Relaxed structures from a DFT study of Ti on Si's site at the Si core of the basal 90° Shockley partial in SiC (P63mc)

They can include metastable forms and reference structures, such as a clean host or a free molecule. Learned potentials proposed many of the starting structures, and made any amorphous part.

The defect in the dipole's cell (C448Si447Ti, charge +1, net moment 1 μB), relaxed in r2SCAN:
896
Lattice="19.5304 -20.1947 -1.4829 17.7455 20.1947 1.5496 0 0 12.3107" pbc="T T T"
C 7.01 -2.978 -0.084
Si 5.332 -2.253 -0.102
C 19.099 -17.969 -0.025
Si 20.901 -17.345 -0.029
C 20.982 -15.452 -0.006
C 15.686 -15.421 -0.003
Si 17.465 -14.798 -0.001
Si 22.777 -14.828 -0.002
C 17.499 -12.906 0.017
C 22.814 -12.923 0.023
Si 15.739 -12.27 0.019
Si 21.042 -12.287 0.022
Si 26.389 -12.318 0.045
C 10.429 -10.413 0.026
C 15.737 -10.393 0.035
C 21.052 -10.392 0.039
C 26.398 -10.4 0.05
Si 13.964 -9.774 0.035
Si 19.273 -9.759 0.041
Si 24.618 -9.753 0.047
C 8.648 -7.95 0.005
Si 10.42 -7.353 0.038
C 31.805 -5.311 0.034
Si 6.934 -4.851 -0.032
Si 28.17 -4.594 0.035
C 33.715 -2.803 0.006
C 28.151 -2.614 0.007
Si 31.942 -2.152 -0.004
C 13.941 -7.897 0.052
C 19.25 -7.863 0.058
C 24.613 -7.835 0.059
C 29.971 -7.827 0.051
Si 15.697 -7.256 0.06
Si 21.022 -7.232 0.061
Si 26.396 -7.188 0.06
C 10.412 -5.506 0.061
C 15.645 -5.373 0.082
C 20.969 -5.339 0.079
C 26.377 -5.264 0.07
Si 12.139 -4.816 0.083
Si 17.393 -4.726 0.085
Si 22.737 -4.696 0.083
C 12.084 -2.932 0.13
C 17.279 -2.833 0.106
C 22.625 -2.8 0.107
Si 15.482 -2.217 0.119
Si 20.793 -2.186 0.105
Si 26.196 -2.114 0.087
C 15.258 -0.333 0.146
C 20.581 -0.302 0.123
C 25.747 -0.282 0.141
Si 18.771 0.324 0.118
Si 24.01 0.37 0.146
Si 10.32 -2.406 0.155
Si 13.429 0.279 0.194
C 9.897 -0.573 0.452
C 8.309 -0.558 1.101
C 4.434 -2.875 1.449
Si 7.889 -2.39 1.442
C 2.928 -0.318 1.417
C 29.391 -0.17 1.419
Si 4.758 0.292 1.368
C 4.937 2.183 1.432
Si 6.779 2.767 1.439
Si 18.247 -17.33 1.517
C 23.656 -15.472 1.533
C 18.328 -15.44 1.534
Si 14.84 -14.766 1.541
Si 20.112 -14.811 1.536
Si 7.766 -7.348 1.538
C 7.779 -5.493 1.521
C 30.969 -2.739 1.545
Si 2.711 -2.213 1.454
Si 34.662 -2.185 1.536
Si 29.159 -2.086 1.534
C 34.866 -0.29 1.506
Si 36.679 0.335 1.511
Si 31.365 0.424 1.487
C 31.567 2.291 1.525
Si 33.361 2.89 1.53
Si 28.185 3.03 1.536
C 6.82 4.675 1.494
Si 10.43 10.434 1.543
C 15.799 12.311 1.533
C 21.1 12.284 1.534
Si 17.584 12.932 1.529
Si 22.871 12.888 1.535
Si 12.239 12.973 1.531
C 17.641 14.826 1.51
C 22.907 14.764 1.512
Si 14.092 15.487 1.51
Si 19.434 15.452 1.503
C 19.55 17.35 1.474
Si 17.807 17.996 1.478
C 14.859 -12.888 1.556
C 20.151 -12.913 1.557
C 25.488 -12.947 1.576
Si 13.094 -12.264 1.558
Si 18.385 -12.28 1.559
Si 23.713 -12.297 1.567
C 13.089 -10.401 1.571
C 18.389 -10.392 1.576
C 23.725 -10.392 1.582
Si 11.314 -9.802 1.568
Si 16.615 -9.761 1.578
Si 21.942 -9.756 1.582
Si 27.291 -9.753 1.592
C 11.302 -7.942 1.577
C 16.588 -7.873 1.596
C 21.927 -7.852 1.597
C 27.294 -7.823 1.597
Si 13.054 -7.294 1.593
Si 18.352 -7.241 1.6
Si 23.705 -7.215 1.601
Si 29.078 -7.18 1.589
C 13.019 -5.422 1.618
C 18.296 -5.354 1.619
C 23.665 -5.314 1.617
C 29.086 -5.241 1.578
Si 9.542 -4.915 1.602
Si 14.752 -4.75 1.626
Si 20.054 -4.714 1.622
Si 25.444 -4.656 1.621
Si 30.913 -4.66 1.569
C 19.937 -2.821 1.642
Si 18.127 -2.201 1.646
Si 23.49 -2.159 1.649
Ti 26.88 0.46 1.631
C 10.511 2.085 1.647
C 15.942 2.202 1.644
C 21.257 2.229 1.632
C 26.449 2.395 1.599
Si 12.306 2.769 1.644
Si 17.704 2.838 1.632
Si 22.991 2.88 1.627
C 12.238 4.672 1.601
C 17.617 4.726 1.605
C 22.926 4.761 1.601
C 28.185 4.869 1.555
Si 8.627 5.285 1.56
Si 14.022 5.331 1.599
Si 19.381 5.366 1.6
Si 24.667 5.429 1.592
Si 29.955 5.461 1.551
C 8.636 7.218 1.554
C 13.993 7.239 1.576
C 19.341 7.258 1.579
C 24.646 7.299 1.576
C 29.956 7.324 1.566
Si 12.205 7.862 1.568
Si 17.559 7.88 1.575
Si 22.87 7.895 1.576
Si 28.181 7.927 1.568
C 12.207 9.777 1.55
C 17.551 9.772 1.556
C 22.858 9.766 1.561
Si 15.776 10.407 1.551
Si 21.089 10.397 1.555
Si 26.397 10.383 1.566
C 9.557 -3.086 1.666
C 14.652 -2.858 1.656
C 25.359 -2.752 1.651
Si 12.868 -2.259 1.678
C 17.925 -0.316 1.66
C 23.235 -0.279 1.692
Si 16.109 0.31 1.675
Si 21.426 0.339 1.665
C 12.579 -0.376 1.76
Si 10.706 0.186 1.89
Si 7.492 0.207 2.748
C 5.618 -0.36 2.878
Si 20.903 -17.345 3.049
Si 6.934 -4.851 3.045
C 7.01 -2.978 2.994
Si 5.332 -2.253 2.976
C 32.216 -0.257 3.006
Si 2.071 0.321 2.965
Si 34.034 0.354 3.038
C 7.685 2.105 2.968
C 2.239 2.213 2.987
Si 4.056 2.826 2.979
Si 5.931 5.331 3.034
C 14.971 14.844 3.049
C 20.287 14.808 3.047
Si 22.069 15.423 3.042
Si 16.776 15.466 3.045
C 16.887 17.365 3.021
C 19.102 -17.969 3.052
C 20.984 -15.451 3.071
C 15.693 -15.419 3.075
Si 17.468 -14.796 3.078
Si 22.777 -14.828 3.076
C 17.501 -12.905 3.095
C 22.815 -12.922 3.101
Si 15.74 -12.27 3.098
Si 21.043 -12.286 3.1
Si 26.389 -12.318 3.123
C 10.429 -10.412 3.103
C 15.737 -10.393 3.113
C 21.052 -10.391 3.117
C 26.399 -10.399 3.128
Si 13.964 -9.774 3.113
Si 19.273 -9.759 3.119
Si 24.619 -9.752 3.125
C 8.648 -7.949 3.083
C 13.941 -7.897 3.129
C 19.251 -7.863 3.136
C 24.615 -7.834 3.137
C 29.972 -7.828 3.129
Si 10.42 -7.353 3.116
Si 15.697 -7.256 3.137
Si 21.022 -7.231 3.139
Si 26.398 -7.187 3.139
C 10.412 -5.506 3.139
C 31.808 -5.314 3.106
Si 28.18 -4.598 3.123
C 33.726 -2.808 3.08
C 28.178 -2.624 3.107
Si 31.96 -2.152 3.073
Si 28.985 0.579 3.084
C 34.201 2.242 3.064
C 29.016 2.413 3.089
Si 9.546 2.691 3.138
Si 30.787 2.969 3.082
C 9.528 4.626 3.117
C 14.938 4.71 3.144
C 20.28 4.737 3.142
C 25.557 4.82 3.128
C 30.816 4.829 3.09
Si 11.321 5.295 3.131
Si 16.711 5.354 3.139
Si 22.033 5.383 3.137
Si 27.302 5.472 3.102
C 11.311 7.219 3.109
C 16.672 7.252 3.117
C 21.998 7.267 3.117
C 27.298 7.329 3.105
Si 9.531 7.862 3.094
Si 14.885 7.872 3.112
Si 20.22 7.884 3.114
Si 25.521 7.916 3.111
C 9.537 9.786 3.082
C 14.882 9.773 3.093
C 20.208 9.768 3.096
C 25.512 9.774 3.105
Si 13.105 10.415 3.087
Si 18.438 10.404 3.091
Si 23.738 10.388 3.097
C 13.125 12.329 3.071
C 18.457 12.3 3.071
C 23.739 12.26 3.079
Si 14.919 12.945 3.068
Si 20.234 12.919 3.069
C 15.645 -5.373 3.16
C 20.97 -5.339 3.157
C 26.384 -5.263 3.15
Si 12.139 -4.816 3.161
Si 17.392 -4.726 3.162
Si 22.738 -4.695 3.161
C 12.084 -2.932 3.207
C 17.279 -2.834 3.183
C 22.626 -2.8 3.183
Si 10.32 -2.406 3.233
Si 15.482 -2.218 3.196
Si 20.796 -2.188 3.182
Si 26.256 -2.09 3.19
C 15.258 -0.333 3.223
C 20.588 -0.305 3.198
Si 18.776 0.323 3.195
Si 24.117 0.383 3.208
C 13.248 2.171 3.196
C 18.612 2.215 3.173
C 23.886 2.263 3.166
Si 15.021 2.818 3.178
Si 20.362 2.852 3.166
Si 25.589 2.952 3.162
C 25.978 -0.214 3.327
Si 13.429 0.279 3.272
C 9.897 -0.573 3.529
C 8.308 -0.558 4.179
Si 4.758 0.293 4.446
C 4.434 -2.875 4.527
Si 7.889 -2.39 4.519
Si 2.711 -2.213 4.532
C 2.927 -0.318 4.495
C 29.719 -0.224 4.523
C 4.937 2.183 4.51
Si 6.778 2.767 4.516
C 18.001 19.892 4.53
Si 18.252 -17.329 4.597
C 23.657 -15.472 4.611
C 18.331 -15.439 4.613
Si 14.838 -14.769 4.618
Si 20.114 -14.81 4.614
C 14.859 -12.889 4.633
C 20.152 -12.912 4.635
Si 13.094 -12.264 4.636
Si 18.385 -12.28 4.637
Si 23.713 -12.297 4.645
C 13.089 -10.401 4.649
Si 11.314 -9.801 4.646
Si 7.766 -7.348 4.616
C 7.779 -5.493 4.599
Si 30.929 -4.671 4.649
C 31.009 -2.77 4.626
Si 34.668 -2.186 4.614
Si 29.226 -2.08 4.617
C 34.873 -0.29 4.582
Si 36.683 0.335 4.588
Si 31.476 0.389 4.576
C 31.599 2.279 4.606
Si 33.374 2.891 4.611
Si 28.165 3.043 4.645
C 6.82 4.675 4.572
C 28.183 4.881 4.634
Si 8.627 5.285 4.638
Si 29.952 5.464 4.634
C 8.636 7.218 4.632
C 29.956 7.328 4.645
Si 12.205 7.862 4.646
Si 28.181 7.929 4.646
C 12.207 9.777 4.628
C 17.551 9.772 4.633
C 22.857 9.766 4.638
Si 10.43 10.434 4.621
Si 15.776 10.407 4.628
Si 21.089 10.397 4.632
Si 26.397 10.384 4.643
C 15.799 12.311 4.609
C 21.099 12.284 4.612
Si 17.584 12.932 4.606
Si 22.871 12.888 4.613
Si 12.241 12.971 4.606
C 17.642 14.826 4.586
C 22.907 14.765 4.59
Si 14.096 15.484 4.586
Si 19.434 15.452 4.581
C 19.55 17.35 4.55
Si 17.808 17.996 4.554
C 25.488 -12.947 4.654
C 18.389 -10.392 4.654
C 23.725 -10.391 4.659
Si 16.615 -9.761 4.656
Si 21.943 -9.755 4.66
Si 27.291 -9.753 4.67
C 11.302 -7.942 4.655
C 16.589 -7.873 4.673
C 21.929 -7.851 4.675
C 27.296 -7.823 4.675
Si 13.054 -7.294 4.67
Si 18.352 -7.241 4.677
Si 23.707 -7.213 4.679
Si 29.08 -7.181 4.669
C 13.019 -5.422 4.696
C 18.296 -5.354 4.697
C 23.668 -5.311 4.694
C 29.096 -5.244 4.66
Si 9.541 -4.915 4.679
Si 14.752 -4.75 4.703
Si 20.054 -4.714 4.699
Si 25.447 -4.651 4.697
C 9.557 -3.086 4.744
C 14.652 -2.858 4.733
C 19.937 -2.821 4.717
C 25.364 -2.746 4.722
Si 18.127 -2.201 4.722
Si 23.5 -2.157 4.72
C 17.926 -0.316 4.734
C 23.275 -0.274 4.744
Si 21.446 0.34 4.727
C 10.511 2.085 4.725
C 15.942 2.202 4.721
C 21.262 2.229 4.706
C 26.442 2.389 4.712
Si 12.305 2.769 4.722
Si 17.704 2.838 4.708
Si 22.997 2.877 4.704
C 12.238 4.672 4.679
C 17.618 4.726 4.682
C 22.928 4.759 4.677
Si 14.022 5.331 4.677
Si 19.381 5.366 4.676
Si 24.668 5.429 4.666
C 13.993 7.239 4.654
C 19.341 7.258 4.656
C 24.647 7.299 4.652
Si 17.559 7.88 4.652
Si 22.87 7.895 4.652
Si 12.868 -2.259 4.756
C 12.578 -0.376 4.837
Si 16.109 0.31 4.752
Si 26.674 0.543 4.923
Si 10.706 0.186 4.968
Si 7.491 0.207 5.826
C 5.617 -0.36 5.957
Si 2.071 0.321 6.044
Si 28.854 0.552 5.961
C 7.685 2.105 6.046
C 19.104 -17.969 6.133
Si 20.903 -17.345 6.128
C 20.984 -15.451 6.15
Si 6.934 -4.851 6.123
C 7.009 -2.978 6.072
Si 5.331 -2.253 6.054
C 32.271 -0.268 6.111
Si 34.057 0.351 6.132
C 2.239 2.213 6.066
C 34.212 2.241 6.145
C 29.02 2.402 6.148
Si 4.056 2.826 6.057
Si 5.931 5.331 6.112
C 13.125 12.329 6.148
C 18.456 12.3 6.149
Si 14.919 12.943 6.145
Si 20.234 12.919 6.147
C 14.973 14.841 6.127
C 20.287 14.808 6.124
Si 22.069 15.423 6.12
Si 16.777 15.465 6.122
C 16.891 17.364 6.098
C 15.691 -15.422 6.152
Si 17.466 -14.798 6.155
Si 22.778 -14.828 6.154
C 17.5 -12.906 6.172
C 22.815 -12.922 6.178
Si 15.739 -12.271 6.175
Si 21.043 -12.286 6.178
Si 26.389 -12.318 6.2
C 10.429 -10.411 6.181
C 15.737 -10.393 6.191
C 21.052 -10.391 6.195
C 26.399 -10.399 6.205
Si 13.964 -9.774 6.191
Si 19.273 -9.758 6.196
Si 24.619 -9.751 6.202
C 8.648 -7.949 6.16
C 13.941 -7.897 6.207
C 19.251 -7.862 6.213
C 24.616 -7.833 6.215
C 29.974 -7.83 6.208
Si 10.42 -7.353 6.193
Si 15.697 -7.256 6.215
Si 21.023 -7.231 6.217
Si 26.399 -7.184 6.216
C 10.412 -5.506 6.217
C 15.645 -5.373 6.237
C 20.97 -5.338 6.234
C 26.385 -5.259 6.227
C 31.814 -5.321 6.19
Si 12.139 -4.816 6.239
Si 17.392 -4.726 6.24
Si 22.738 -4.693 6.236
Si 28.181 -4.587 6.196
C 33.74 -2.815 6.161
C 28.177 -2.606 6.17
Si 31.979 -2.158 6.156
C 18.612 2.215 6.248
Si 9.546 2.691 6.216
Si 20.362 2.851 6.241
Si 25.571 2.975 6.242
Si 30.777 2.954 6.15
C 9.529 4.625 6.195
C 14.938 4.71 6.221
C 20.28 4.737 6.218
C 25.549 4.834 6.209
C 30.817 4.823 6.164
Si 11.322 5.295 6.208
Si 16.711 5.353 6.216
Si 22.033 5.383 6.212
Si 27.299 5.478 6.179
C 11.311 7.219 6.187
C 16.673 7.252 6.194
C 21.998 7.268 6.194
C 27.296 7.333 6.183
Si 9.531 7.862 6.171
Si 14.886 7.872 6.19
Si 20.221 7.884 6.191
Si 25.519 7.917 6.189
C 9.537 9.786 6.16
C 14.882 9.773 6.17
C 20.208 9.768 6.174
C 25.511 9.775 6.182
Si 13.105 10.414 6.164
Si 18.438 10.404 6.169
Si 23.737 10.388 6.175
C 23.739 12.261 6.157
C 12.084 -2.932 6.285
C 17.278 -2.834 6.26
C 22.628 -2.797 6.254
Si 10.32 -2.406 6.311
Si 15.482 -2.218 6.273
Si 20.798 -2.187 6.255
Si 26.232 -2.077 6.269
C 15.257 -0.333 6.299
C 20.596 -0.303 6.264
Si 13.429 0.279 6.349
Si 18.779 0.324 6.266
Si 24.067 0.371 6.315
C 13.248 2.171 6.273
C 23.874 2.26 6.251
Si 15.021 2.818 6.255
C 25.866 -0.218 6.417
C 9.897 -0.573 6.607
C 8.308 -0.558 7.256
C 29.636 -0.199 7.515
Si 4.757 0.293 7.524
C 4.434 -2.875 7.605
Si 7.889 -2.39 7.597
Si 2.71 -2.213 7.611
C 2.925 -0.318 7.574
Si 31.422 0.388 7.62
C 4.937 2.183 7.588
Si 6.778 2.767 7.594
C 6.82 4.675 7.65
C 19.551 17.35 7.629
Si 17.808 17.995 7.633
C 18 19.892 7.611
Si 18.247 -17.331 7.673
C 23.656 -15.472 7.689
C 18.328 -15.44 7.69
Si 14.836 -14.771 7.692
Si 20.112 -14.811 7.692
C 14.858 -12.891 7.71
C 20.151 -12.913 7.712
C 25.488 -12.947 7.732
Si 13.093 -12.265 7.712
Si 18.385 -12.28 7.714
Si 23.713 -12.297 7.722
C 13.089 -10.402 7.726
C 18.389 -10.393 7.731
C 23.725 -10.391 7.737
Si 11.313 -9.802 7.723
Si 16.615 -9.761 7.733
Si 21.942 -9.756 7.737
Si 27.291 -9.753 7.747
C 11.302 -7.942 7.733
Si 7.766 -7.348 7.693
Si 13.054 -7.294 7.748
Si 29.08 -7.179 7.745
C 7.779 -5.493 7.677
C 29.093 -5.241 7.735
Si 30.925 -4.666 7.725
C 31 -2.762 7.7
Si 34.671 -2.187 7.695
Si 29.212 -2.059 7.676
C 34.882 -0.292 7.675
Si 36.686 0.334 7.673
C 31.593 2.276 7.677
Si 33.367 2.887 7.684
Si 28.167 3.032 7.696
C 28.181 4.875 7.706
Si 8.627 5.285 7.716
Si 24.662 5.437 7.744
Si 29.951 5.46 7.705
C 8.636 7.218 7.709
C 13.993 7.239 7.731
C 19.341 7.258 7.733
C 24.644 7.304 7.731
C 29.955 7.325 7.721
Si 12.205 7.862 7.723
Si 17.559 7.88 7.73
Si 22.868 7.897 7.73
Si 28.181 7.929 7.723
C 12.207 9.777 7.706
C 17.551 9.771 7.711
C 22.856 9.768 7.716
Si 10.43 10.433 7.699
Si 15.776 10.407 7.706
Si 21.088 10.398 7.71
Si 26.397 10.384 7.721
C 15.799 12.31 7.687
C 21.099 12.285 7.69
Si 17.584 12.931 7.684
Si 22.87 12.889 7.69
Si 12.243 12.969 7.687
C 17.642 14.825 7.665
C 22.907 14.765 7.668
Si 14.102 15.48 7.665
Si 19.434 15.452 7.659
C 16.588 -7.873 7.751
C 21.928 -7.852 7.753
C 27.296 -7.824 7.752
Si 18.352 -7.241 7.755
Si 23.706 -7.213 7.756
C 13.019 -5.422 7.773
C 18.296 -5.354 7.774
C 23.665 -5.312 7.771
Si 9.541 -4.915 7.757
Si 14.752 -4.75 7.781
Si 20.054 -4.713 7.776
Si 25.444 -4.653 7.772
C 9.557 -3.086 7.821
C 14.653 -2.858 7.811
C 19.937 -2.82 7.792
C 25.353 -2.751 7.797
Si 12.868 -2.259 7.833
Si 18.127 -2.2 7.798
Si 23.487 -2.16 7.8
C 17.926 -0.315 7.807
C 23.225 -0.28 7.836
Si 16.109 0.31 7.827
Si 21.421 0.339 7.812
C 10.511 2.085 7.802
C 15.942 2.202 7.798
C 21.252 2.229 7.786
C 26.433 2.394 7.781
Si 12.306 2.769 7.799
Si 17.704 2.838 7.784
Si 22.986 2.879 7.782
C 12.239 4.672 7.757
C 17.617 4.726 7.759
C 22.923 4.762 7.755
Si 14.022 5.331 7.755
Si 19.381 5.366 7.753
C 12.579 -0.376 7.915
Si 10.706 0.186 8.046
Si 26.626 0.55 7.998
Si 7.492 0.207 8.904
C 5.617 -0.36 9.034
Si 28.816 0.555 8.985
C 7.01 -2.978 9.149
Si 5.331 -2.253 9.132
Si 2.07 0.321 9.125
C 7.685 2.105 9.123
C 2.239 2.213 9.145
Si 4.056 2.825 9.136
C 19.097 -17.97 9.211
Si 20.9 -17.345 9.206
C 20.982 -15.452 9.227
C 15.688 -15.422 9.229
Si 17.464 -14.799 9.231
Si 22.777 -14.828 9.231
C 17.499 -12.907 9.25
C 8.648 -7.95 9.238
Si 6.934 -4.851 9.201
C 33.729 -2.811 9.238
C 28.164 -2.608 9.24
Si 31.963 -2.154 9.229
C 32.223 -0.263 9.178
Si 34.03 0.352 9.204
C 34.204 2.24 9.221
C 29.01 2.397 9.213
Si 30.769 2.951 9.215
C 30.813 4.82 9.239
Si 5.931 5.331 9.19
Si 9.531 7.862 9.249
C 9.537 9.786 9.238
C 14.883 9.772 9.248
Si 13.106 10.414 9.243
Si 18.438 10.404 9.247
C 13.126 12.327 9.228
C 18.456 12.3 9.227
C 23.739 12.261 9.234
Si 14.92 12.942 9.224
Si 20.233 12.919 9.225
C 14.974 14.84 9.208
C 20.287 14.808 9.203
Si 22.069 15.423 9.198
Si 16.778 15.464 9.201
C 16.893 17.363 9.179
C 22.814 -12.923 9.256
Si 15.738 -12.271 9.252
Si 21.042 -12.287 9.255
Si 26.389 -12.318 9.278
C 10.429 -10.413 9.259
C 15.737 -10.394 9.268
C 21.052 -10.392 9.272
C 26.399 -10.399 9.283
Si 13.964 -9.774 9.268
Si 19.273 -9.759 9.274
Si 24.619 -9.752 9.279
C 13.942 -7.897 9.285
C 19.25 -7.863 9.291
C 24.614 -7.834 9.292
C 29.972 -7.828 9.285
Si 10.42 -7.353 9.271
Si 15.697 -7.255 9.293
Si 21.021 -7.232 9.294
Si 26.398 -7.187 9.292
C 10.412 -5.506 9.294
C 15.645 -5.373 9.315
C 20.967 -5.34 9.311
C 26.382 -5.266 9.301
C 31.81 -5.318 9.267
Si 12.139 -4.816 9.316
Si 17.393 -4.726 9.317
Si 22.735 -4.697 9.314
Si 28.175 -4.587 9.269
C 17.28 -2.833 9.338
C 22.618 -2.802 9.333
Si 20.79 -2.187 9.333
Si 26.219 -2.089 9.338
C 20.572 -0.303 9.345
Si 18.768 0.324 9.345
C 18.607 2.216 9.327
C 23.866 2.261 9.327
Si 9.546 2.691 9.293
Si 15.022 2.818 9.333
Si 20.356 2.853 9.32
Si 25.563 2.979 9.308
C 9.529 4.625 9.273
C 14.938 4.71 9.299
C 20.277 4.738 9.296
C 25.546 4.836 9.284
Si 11.322 5.295 9.286
Si 16.711 5.353 9.294
Si 22.03 5.385 9.29
Si 27.299 5.475 9.251
C 11.312 7.219 9.264
C 16.673 7.252 9.272
C 21.997 7.269 9.272
C 27.296 7.331 9.26
Si 14.886 7.872 9.267
Si 20.22 7.885 9.269
Si 25.519 7.918 9.266
C 20.207 9.768 9.252
C 25.511 9.776 9.26
Si 23.737 10.389 9.252
C 12.084 -2.932 9.363
Si 10.32 -2.406 9.388
Si 15.483 -2.217 9.351
C 15.259 -0.332 9.377
Si 13.43 0.279 9.426
Si 24.031 0.37 9.392
C 13.248 2.171 9.351
C 25.831 -0.23 9.471
C 9.897 -0.573 9.685
C 8.309 -0.558 10.334
C 29.574 -0.197 10.584
Si 4.758 0.292 10.602
C 4.434 -2.875 10.683
Si 7.889 -2.39 10.675
Si 2.711 -2.213 10.688
Si 29.19 -2.068 10.749
C 2.928 -0.318 10.652
Si 31.385 0.396 10.691
C 4.937 2.183 10.666
Si 6.779 2.767 10.672
C 6.82 4.675 10.727
C 17.642 14.826 10.744
C 22.907 14.765 10.745
Si 14.097 15.483 10.743
Si 19.434 15.452 10.737
C 19.55 17.35 10.708
Si 17.807 17.996 10.713
C 17.999 19.892 10.695
Si 18.242 -17.331 10.751
C 23.656 -15.472 10.766
C 18.325 -15.441 10.768
Si 14.837 -14.768 10.77
Si 20.111 -14.812 10.769
C 14.858 -12.89 10.788
C 20.15 -12.913 10.79
C 25.488 -12.947 10.809
Si 13.093 -12.266 10.789
Si 18.384 -12.281 10.792
Si 23.712 -12.298 10.8
C 13.088 -10.402 10.804
C 18.388 -10.393 10.809
C 23.724 -10.392 10.814
Si 11.313 -9.802 10.801
Si 16.614 -9.761 10.81
Si 21.941 -9.757 10.815
Si 27.291 -9.753 10.825
C 11.302 -7.942 10.81
C 16.588 -7.873 10.829
C 21.926 -7.854 10.83
C 27.294 -7.824 10.83
Si 7.766 -7.348 10.771
Si 13.054 -7.294 10.825
Si 18.352 -7.241 10.833
Si 23.703 -7.217 10.833
Si 29.077 -7.179 10.822
C 7.779 -5.493 10.754
C 23.66 -5.318 10.848
C 29.088 -5.241 10.811
Si 9.542 -4.915 10.835
Si 25.438 -4.666 10.844
Si 30.918 -4.664 10.801
C 30.983 -2.758 10.776
Si 34.659 -2.185 10.773
C 34.854 -0.289 10.754
Si 36.673 0.335 10.752
C 31.582 2.278 10.75
C 26.427 2.389 10.846
Si 33.36 2.887 10.758
Si 28.163 3.031 10.758
C 12.239 4.672 10.834
C 17.617 4.726 10.838
C 22.922 4.763 10.833
C 28.179 4.872 10.781
Si 8.627 5.285 10.793
Si 14.022 5.331 10.832
Si 19.38 5.366 10.832
Si 24.661 5.437 10.82
Si 29.949 5.459 10.779
C 8.636 7.217 10.787
C 13.993 7.239 10.809
C 19.341 7.258 10.812
C 24.644 7.304 10.809
C 29.955 7.324 10.798
Si 12.205 7.862 10.801
Si 17.559 7.88 10.808
Si 22.868 7.897 10.808
Si 28.18 7.927 10.8
C 12.207 9.777 10.784
C 17.551 9.772 10.789
C 22.856 9.768 10.794
Si 10.43 10.434 10.776
Si 15.776 10.407 10.784
Si 21.088 10.398 10.788
Si 26.397 10.384 10.799
C 15.799 12.311 10.767
C 21.099 12.284 10.767
Si 17.584 12.932 10.763
Si 22.871 12.888 10.768
Si 12.241 12.971 10.764
C 13.019 -5.422 10.851
C 18.296 -5.354 10.852
Si 14.753 -4.75 10.859
Si 20.054 -4.713 10.855
C 9.557 -3.086 10.899
C 14.653 -2.857 10.888
C 19.937 -2.82 10.874
C 25.338 -2.773 10.861
Si 12.868 -2.259 10.911
Si 18.127 -2.2 10.878
Si 23.476 -2.16 10.875
C 17.924 -0.315 10.89
C 23.192 -0.28 10.909
Si 16.109 0.31 10.907
Si 21.403 0.339 10.887
C 10.512 2.085 10.88
C 15.941 2.202 10.877
C 21.248 2.23 10.863
Si 12.306 2.769 10.877
Si 17.703 2.838 10.864
Si 22.982 2.881 10.858
C 12.58 -0.376 10.993
Si 26.555 0.544 11.042
Si 10.706 0.186 11.123
Si 7.492 0.207 11.981
C 5.618 -0.36 12.112
Si 28.802 0.583 12.06
Si 2.071 0.321 12.199
C 7.685 2.105 12.201
C 2.238 2.212 12.221
Si 4.056 2.825 12.213
C 32.162 -0.255 12.268
Si 34.008 0.356 12.288
C 34.193 2.242 12.3
C 29.016 2.409 12.284
Si 30.773 2.962 12.287
C 30.814 4.825 12.316
Si 5.931 5.33 12.268
Si 27.301 5.47 12.329
C 11.311 7.219 12.342
C 16.673 7.252 12.35
C 27.298 7.327 12.339
Si 9.531 7.862 12.327
Si 14.885 7.872 12.345
Si 20.22 7.885 12.348
Si 25.52 7.915 12.345
C 9.537 9.786 12.315
C 14.882 9.773 12.326
C 20.208 9.768 12.33
C 25.512 9.774 12.339
Si 13.105 10.415 12.321
Si 18.438 10.404 12.325
Si 23.738 10.388 12.33
C 13.125 12.33 12.306
C 18.457 12.3 12.305
C 23.739 12.26 12.312
Si 14.919 12.944 12.302
Si 20.234 12.919 12.302
C 14.971 14.844 12.286
C 20.287 14.808 12.28
Si 22.069 15.423 12.276
Si 16.775 15.466 12.279
C 16.885 17.366 12.257
C 13.248 2.171 12.429
C 18.609 2.216 12.407
C 23.867 2.262 12.4
Si 9.546 2.691 12.371
Si 15.021 2.818 12.411
Si 20.358 2.852 12.4
Si 25.566 2.975 12.38
C 9.529 4.625 12.35
C 14.938 4.71 12.377
C 20.279 4.738 12.376
C 25.548 4.833 12.359
Si 11.322 5.295 12.364
Si 16.711 5.353 12.372
Si 22.031 5.384 12.37
C 21.998 7.268 12.351
C 18 19.892 13.766
